Relaxed point defects in Ti7N8Cr2In2 (P-3m1)

Each is one defect in a periodic cell, named by the atoms that it adds and removes. Nearby atoms may have rearranged, and its site needn't be the most stable one. Unless it was free, the lattice is the bulk crystal's, which may come from another functional.

One In vacancy (Cr24In23N96Ti84, net moment 0.4 μB), relaxed in r2SCAN:
227
Lattice="-9.0266 0 0 0 10.385 -0.0062 13.5398 -2.5805 -26.8673" pbc="T T T"
N 4.513 -0.847 -25.651
N 7.522 -0.847 -25.651
N 10.531 -0.847 -25.651
N 6.018 1.749 -25.653
N 9.027 1.749 -25.653
N 12.035 1.749 -25.653
N 4.513 4.346 -25.654
N 7.522 4.345 -25.654
N 10.531 4.345 -25.654
N 6.018 6.942 -25.656
N 9.027 6.941 -25.656
N 12.035 6.942 -25.656
Ti 6.018 -1.713 -24.431
Ti 9.027 -1.714 -24.43
Ti 12.036 -1.713 -24.431
Ti 4.513 0.883 -24.433
Ti 7.522 0.884 -24.433
Ti 10.532 0.884 -24.433
Ti 6.017 3.481 -24.434
Ti 9.027 3.481 -24.433
Ti 12.036 3.481 -24.434
Ti 4.513 6.076 -24.436
Ti 7.522 6.076 -24.434
Ti 10.531 6.076 -24.434
N 3.009 0.018 -23.215
N 6.018 0.018 -23.215
N 9.027 0.02 -23.216
N 4.513 2.614 -23.217
N 7.522 2.615 -23.217
N 10.531 2.615 -23.217
N 3.009 5.211 -23.217
N 6.018 5.211 -23.217
N 9.027 5.212 -23.217
N 4.513 7.806 -23.22
N 7.522 7.808 -23.219
N 10.531 7.808 -23.219
Ti 4.513 -0.842 -21.997
Ti 7.524 -0.841 -21.998
Ti 10.53 -0.841 -21.998
Ti 3.008 1.755 -21.999
Ti 6.019 1.755 -21.999
Ti 9.027 1.754 -21.996
Ti 4.513 4.35 -22
Ti 7.523 4.35 -21.999
Ti 10.53 4.35 -21.999
Ti 3.007 6.947 -22.002
Ti 6.019 6.947 -22.002
Ti 9.027 6.947 -22.002
N 3.009 -1.709 -20.759
N 6.018 -1.709 -20.759
N 9.027 -1.708 -20.758
N 1.504 0.89 -20.76
N 4.513 0.889 -20.761
N 7.522 0.89 -20.76
N 3.009 3.485 -20.76
N 6.018 3.485 -20.76
N 9.027 3.487 -20.759
N 1.504 6.08 -20.76
N 4.513 6.081 -20.762
N 7.522 6.08 -20.76
Ti 3.007 0.019 -19.581
Ti 6.02 0.019 -19.581
Ti 9.027 0.017 -19.578
Ti 1.503 2.614 -19.58
Ti 4.513 2.61 -19.577
Ti 7.524 2.614 -19.58
Ti 3.013 5.208 -19.575
Ti 6.014 5.208 -19.575
Ti 9.027 5.213 -19.575
Ti 1.508 7.808 -19.58
Ti 4.513 7.806 -19.581
Ti 7.519 7.808 -19.58
N 1.503 -0.843 -18.299
N 4.513 -0.84 -18.309
N 7.523 -0.843 -18.299
N 3.009 1.748 -18.298
N 6.018 1.748 -18.298
N 9.027 1.757 -18.298
N 4.513 4.336 -18.305
N 1.504 4.35 -18.296
N 7.523 4.35 -18.296
N 3.005 6.945 -18.304
N 6.021 6.945 -18.304
N 9.027 6.944 -18.299
Cr 1.5 0.933 -17.265
Cr 4.513 0.916 -17.259
Cr 7.526 0.933 -17.265
Cr 0 3.529 -17.258
Cr 3.005 3.52 -17.267
Cr 6.021 3.52 -17.267
Cr 1.51 6.125 -17.258
Cr 4.513 6.124 -17.28
Cr 7.517 6.125 -17.258
Cr 0 8.712 -17.269
Cr 3.02 8.716 -17.283
Cr 6.006 8.716 -17.283
In 3.067 -0.075 -14.913
In 5.96 -0.075 -14.913
In 0 0.05 -14.9
In 1.541 2.639 -14.906
In 4.513 2.631 -14.905
In 7.486 2.639 -14.906
In 0 5.235 -14.894
In 3.075 5.346 -14.922
In 5.952 5.346 -14.922
In 1.579 7.837 -14.929
In 7.448 7.837 -14.929
In 3.021 -0.054 -11.999
In 6.005 -0.054 -11.999
In 0 -0.039 -11.993
In -1.508 2.563 -11.999
In 1.508 2.563 -11.999
In 4.513 2.565 -11.996
In 0 5.166 -11.997
In 3.015 5.182 -12.013
In 6.012 5.182 -12.013
In -1.521 7.759 -12.016
In 1.521 7.759 -12.016
In 4.513 7.763 -11.915
Cr -1.509 -0.914 -9.622
Cr 1.509 -0.914 -9.622
Cr 4.513 -0.917 -9.582
Cr -3.007 1.684 -9.621
Cr 0 1.683 -9.621
Cr 3.007 1.684 -9.621
Cr -1.507 4.278 -9.626
Cr 1.507 4.278 -9.626
Cr 4.513 4.284 -9.632
Cr -3.012 6.876 -9.596
Cr 0 6.879 -9.63
Cr 3.012 6.876 -9.596
N -4.513 0.867 -8.577
N -1.505 0.859 -8.583
N 1.505 0.859 -8.583
N -3.011 3.457 -8.586
N 0 3.458 -8.588
N 3.011 3.457 -8.586
N -4.513 6.048 -8.573
N -1.498 6.048 -8.58
N 1.498 6.048 -8.58
N -3.004 8.649 -8.572
N 0 8.648 -8.589
N 3.004 8.649 -8.572
Ti -3.007 0.003 -7.295
Ti 0 -0.002 -7.302
Ti 3.007 0.003 -7.295
Ti -4.513 2.599 -7.301
Ti -1.504 2.597 -7.3
Ti 1.504 2.597 -7.3
Ti -3.009 5.191 -7.299
Ti 0 5.193 -7.301
Ti 3.009 5.191 -7.299
Ti -4.513 7.79 -7.29
Ti -1.504 7.788 -7.301
Ti 1.504 7.788 -7.301
N -3.008 1.725 -6.119
N 0 1.724 -6.121
N 3.008 1.725 -6.119
N -4.513 4.32 -6.119
N -1.505 4.319 -6.119
N 1.505 4.319 -6.119
N -3.008 6.916 -6.118
N 0 6.917 -6.12
N 3.008 6.916 -6.118
N -4.513 9.514 -6.12
N -1.503 9.514 -6.123
N 1.503 9.514 -6.123
Ti -4.513 0.857 -4.881
Ti -1.503 0.859 -4.881
Ti 1.503 0.859 -4.881
Ti -6.019 3.452 -4.882
Ti -3.008 3.452 -4.882
Ti 0 3.454 -4.882
Ti -4.513 6.049 -4.882
Ti -1.504 6.049 -4.883
Ti 1.504 6.049 -4.883
Ti -6.019 8.646 -4.883
Ti -3.007 8.646 -4.883
Ti 0 8.647 -4.883
N -6.018 -0.002 -3.661
N -3.009 -0.002 -3.661
N 0 -0.002 -3.661
N -4.513 2.595 -3.662
N -1.504 2.594 -3.662
N 1.504 2.594 -3.662
N -6.018 5.19 -3.663
N -3.009 5.19 -3.663
N 0 5.19 -3.663
N -4.513 7.787 -3.665
N -1.504 7.786 -3.665
N 1.504 7.786 -3.665
Ti -6.017 1.73 -2.443
Ti -3.01 1.73 -2.443
Ti 0 1.728 -2.446
Ti -7.522 4.325 -2.446
Ti -4.513 4.327 -2.443
Ti -1.505 4.325 -2.446
Ti -6.018 6.922 -2.446
Ti -3.009 6.922 -2.446
Ti 0 6.922 -2.448
Ti -7.522 9.518 -2.448
Ti -4.513 9.518 -2.448
Ti -1.505 9.518 -2.448
N -7.522 0.864 -1.224
N -4.513 0.863 -1.224
N -1.504 0.864 -1.224
N -6.018 3.46 -1.226
N -3.009 3.46 -1.226
N 0 3.46 -1.226
N -7.522 6.056 -1.227
N -4.513 6.056 -1.227
N -1.504 6.056 -1.227
N -6.018 8.653 -1.229
N -3.009 8.653 -1.229
N 0 8.652 -1.229
Ti -6.018 0.001 -0.004
Ti -3.009 0.001 -0.004
Ti 0 0 -0.003
Ti -7.522 2.596 -0.005
Ti -4.513 2.597 -0.006
Ti -1.504 2.596 -0.005
Ti -6.018 5.192 -0.007
Ti -3.009 5.192 -0.007
Ti 0 5.193 -0.005
Ti -7.522 7.789 -0.008
Ti -4.513 7.789 -0.009
Ti -1.504 7.789 -0.008
